Relaxed structures: Mg3AlB8

One point defect at a time was put into Mg3AlB8: Al-on-Mg antisite (site 1 of 2); B-on-Al antisite; H interstitial. The perfect cell has 48 atoms. Its lattice was held, and the atoms relaxed.

Mg3AlB8 (P6/mmm), relaxed in SOGGA (VASP):
{"group": "P6/mmm", "cell": {"a": 3.048, "c": 13.639}, "sites": [["Al", "1b", 0, 0, 0.5], ["B", "4h", "1/3", "2/3", 0.1275], ["B", "4h", "1/3", "2/3", 0.3857], ["Mg", "1a", 0, 0, 0], ["Mg", "2e", 0, 0, 0.2528]]}

A neutral Al-on-Mg antisite (site 1 of 2) in Mg3AlB8 (P6/mmm), 48-atom cell, relaxed in r2SCAN (VASP):
{"group": "P6/mmm", "cell": {"a": 6.101, "c": 13.684}, "sites": [["Al", "1a", 0, 0, 0], ["Al", "1b", 0, 0, 0.5], ["Al", "3g", 0, 0.5, 0.5], ["B", "4h", "1/3", "2/3", 0.1246], ["B", "4h", "1/3", "2/3", 0.385], ["B", "12o", 0.1659, 0.3318, 0.1244], ["B", "12o", 0.1667, 0.3335, 0.385], ["Mg", "2e", 0, 0, 0.252], ["Mg", "3f", 0, 0.5, 0], ["Mg", "6i", 0, 0.5, 0.2509]]}

A neutral Al-on-Mg antisite (site 1 of 2) in Mg3AlB8 (P6/mmm), 48-atom cell, relaxed in PBEsol (VASP):
{"group": "P6/mmm", "cell": {"a": 6.098, "c": 13.667}, "sites": [["Al", "1a", 0, 0, 0], ["Al", "1b", 0, 0, 0.5], ["Al", "3g", 0, 0.5, 0.5], ["B", "4h", "1/3", "2/3", 0.1246], ["B", "4h", "1/3", "2/3", 0.385], ["B", "12o", 0.1659, 0.3318, 0.1243], ["B", "12o", 0.1667, 0.3335, 0.385], ["Mg", "2e", 0, 0, 0.2522], ["Mg", "3f", 0, 0.5, 0], ["Mg", "6i", 0, 0.5, 0.2512]]}

A neutral Al-on-Mg antisite (site 1 of 2) in Mg3AlB8 (P6/mmm), 48-atom cell, relaxed in SOGGA (VASP):
{"group": "P6/mmm", "cell": {"a": 6.095, "c": 13.639}, "sites": [["Al", "1a", 0, 0, 0], ["Al", "1b", 0, 0, 0.5], ["Al", "3g", 0, 0.5, 0.5], ["B", "4h", "1/3", "2/3", 0.1246], ["B", "4h", "1/3", "2/3", 0.3851], ["B", "12o", 0.1659, 0.3319, 0.1243], ["B", "12o", 0.1667, 0.3335, 0.385], ["Mg", "2e", 0, 0, 0.2523], ["Mg", "3f", 0, 0.5, 0], ["Mg", "6i", 0, 0.5, 0.2514]]}

A neutral B-on-Al antisite in Mg3AlB8 (P6/mmm), 48-atom cell, relaxed in r2SCAN (VASP):
{"group": "Amm2", "cell": {"a": 13.684, "b": 10.566, "c": 6.101}, "sites": [["Al", "2b", 0.5, 0, 0.5529], ["Al", "4e", 0.5, 0.2481, 0.7498], ["B", "2b", 0.5, 0, 0.1899], ["B", "8f", 0.1277, 0.0832, 0.7426], ["B", "8f", 0.1277, 0.1665, 0.4926], ["B", "8f", 0.1278, 0.1665, 0.9925], ["B", "8f", 0.1283, 0.0833, 0.2428], ["B", "8f", 0.3835, 0.1674, 0.498], ["B", "8f", 0.3836, 0.0839, 0.7473], ["B", "8f", 0.384, 0.1681, 0.9917], ["B", "8f", 0.3909, 0.0846, 0.2426], ["Mg", "2a", 0, 0, 0.4927], ["Mg", "2a", 0, 0, 0.9925], ["Mg", "4c", 0.2543, 0, 0.493], ["Mg", "4c", 0.2557, 0, 0.994], ["Mg", "4d", 0, 0.25, 0.7426], ["Mg", "8f", 0.2532, 0.2493, 0.7416]]}

A neutral B-on-Al antisite in Mg3AlB8 (P6/mmm), 48-atom cell, relaxed in PBEsol (VASP):
{"group": "Amm2", "cell": {"a": 13.667, "b": 10.562, "c": 6.098}, "sites": [["Al", "2b", 0.5, 0, 0.4534], ["Al", "4e", 0.5, 0.2474, 0.2494], ["B", "2b", 0.5, 0, 0.8196], ["B", "8f", 0.1277, 0.1665, 0.507], ["B", "8f", 0.1278, 0.0832, 0.257], ["B", "8f", 0.1278, 0.1666, 0.0072], ["B", "8f", 0.1283, 0.0833, 0.7569], ["B", "8f", 0.3838, 0.0836, 0.2528], ["B", "8f", 0.3841, 0.1674, 0.5018], ["B", "8f", 0.3846, 0.1674, 0.0077], ["B", "8f", 0.391, 0.0844, 0.7569], ["Mg", "2a", 0, 0, 0.0073], ["Mg", "2a", 0, 0, 0.5069], ["Mg", "4c", 0.2544, 0, 0.5068], ["Mg", "4c", 0.2556, 0, 0.0057], ["Mg", "4d", 0, 0.2499, 0.257], ["Mg", "8f", 0.2534, 0.2494, 0.258]]}

A neutral B-on-Al antisite in Mg3AlB8 (P6/mmm), 48-atom cell, relaxed in SOGGA (VASP):
{"group": "Amm2", "cell": {"a": 13.639, "b": 10.558, "c": 6.095}, "sites": [["Al", "2b", 0.5, 0, 0.4585], ["Al", "4e", 0.5, 0.2472, 0.2496], ["B", "2b", 0.5, 0, 0.8262], ["B", "8f", 0.1277, 0.1666, 0.5066], ["B", "8f", 0.1277, 0.0832, 0.2567], ["B", "8f", 0.1278, 0.1666, 0.0069], ["B", "8f", 0.1283, 0.0833, 0.7566], ["B", "8f", 0.3843, 0.0834, 0.2528], ["B", "8f", 0.3845, 0.1675, 0.5017], ["B", "8f", 0.385, 0.167, 0.0074], ["B", "8f", 0.391, 0.0842, 0.7565], ["Mg", "2a", 0, 0, 0.0069], ["Mg", "2a", 0, 0, 0.5066], ["Mg", "4c", 0.2545, 0, 0.5065], ["Mg", "4c", 0.2556, 0, 0.0055], ["Mg", "4d", 0, 0.25, 0.2567], ["Mg", "8f", 0.2536, 0.2494, 0.2577]]}

A neutral H interstitial in Mg3AlB8 (P6/mmm), 48-atom cell, relaxed in r2SCAN (VASP):
{"group": "Cmm2", "cell": {"a": 6.101, "b": 10.566, "c": 13.684}, "sites": [["Al", "4d", 0.2498, 0.5, 0.5003], ["Al", "4e", 0, 0.2502, 0.5005], ["B", "4e", 0, 0.0833, 0.3865], ["B", "4e", 0, 0.0834, 0.129], ["B", "4e", 0, 0.0838, 0.6142], ["B", "4e", 0, 0.0841, 0.873], ["B", "4e", 0, 0.4073, 0.8771], ["B", "4e", 0, 0.4166, 0.1289], ["B", "4e", 0, 0.4167, 0.3866], ["B", "4e", 0, 0.4167, 0.616], ["B", "8f", 0.2481, 0.1668, 0.8747], ["B", "8f", 0.2498, 0.3332, 0.6153], ["B", "8f", 0.2499, 0.3335, 0.1292], ["B", "8f", 0.2499, 0.1667, 0.3866], ["H", "2b", 0, 0.5, 0.814], ["Mg", "4d", 0.2349, 0, 0.7439], ["Mg", "4d", 0.2497, 0, 0.002], ["Mg", "4d", 0.2499, 0.5, 0.2539], ["Mg", "4e", 0, 0.2478, 0.0035], ["Mg", "4e", 0, 0.25, 0.2539], ["Mg", "4e", 0, 0.2502, 0.7481]]}

A neutral H interstitial in Mg3AlB8 (P6/mmm), 48-atom cell, relaxed in PBEsol (VASP):
{"group": "Cmm2", "cell": {"a": 6.098, "b": 10.562, "c": 13.667}, "sites": [["Al", "4d", 0.2498, 0, 0.5003], ["Al", "4e", 0, 0.2498, 0.5005], ["B", "4e", 0, 0.0833, 0.6162], ["B", "4e", 0, 0.0834, 0.1288], ["B", "4e", 0, 0.0834, 0.3866], ["B", "4e", 0, 0.0912, 0.8777], ["B", "4e", 0, 0.4161, 0.8732], ["B", "4e", 0, 0.4162, 0.6141], ["B", "4e", 0, 0.4167, 0.129], ["B", "4e", 0, 0.4167, 0.3865], ["B", "8f", 0.2482, 0.3331, 0.8747], ["B", "8f", 0.2498, 0.1668, 0.6153], ["B", "8f", 0.2499, 0.1665, 0.1292], ["B", "8f", 0.2499, 0.3333, 0.3866], ["H", "2a", 0, 0, 0.812], ["Mg", "4d", 0.2336, 0.5, 0.7435], ["Mg", "4d", 0.2495, 0.5, 0.002], ["Mg", "4d", 0.2499, 0, 0.2542], ["Mg", "4e", 0, 0.2493, 0.7482], ["Mg", "4e", 0, 0.25, 0.2542], ["Mg", "4e", 0, 0.2521, 0.0033]]}

A neutral H interstitial in Mg3AlB8 (P6/mmm), 48-atom cell, relaxed in SOGGA (VASP):
{"group": "Cmm2", "cell": {"a": 6.095, "b": 10.558, "c": 13.639}, "sites": [["Al", "4d", 0.2497, 0, 0.5004], ["Al", "4e", 0, 0.2497, 0.5006], ["B", "4e", 0, 0.0832, 0.6162], ["B", "4e", 0, 0.0833, 0.1288], ["B", "4e", 0, 0.0834, 0.3866], ["B", "4e", 0, 0.0904, 0.8778], ["B", "4e", 0, 0.4161, 0.8734], ["B", "4e", 0, 0.4162, 0.614], ["B", "4e", 0, 0.4167, 0.3865], ["B", "4e", 0, 0.4167, 0.1291], ["B", "8f", 0.2482, 0.3332, 0.8747], ["B", "8f", 0.2498, 0.1668, 0.6153], ["B", "8f", 0.2499, 0.1666, 0.1292], ["B", "8f", 0.2499, 0.3334, 0.3866], ["H", "2a", 0, 0, 0.8108], ["Mg", "4d", 0.2332, 0.5, 0.7434], ["Mg", "4d", 0.2493, 0.5, 0.0021], ["Mg", "4d", 0.2499, 0, 0.2544], ["Mg", "4e", 0, 0.2492, 0.7482], ["Mg", "4e", 0, 0.25, 0.2544], ["Mg", "4e", 0, 0.252, 0.0032]]}
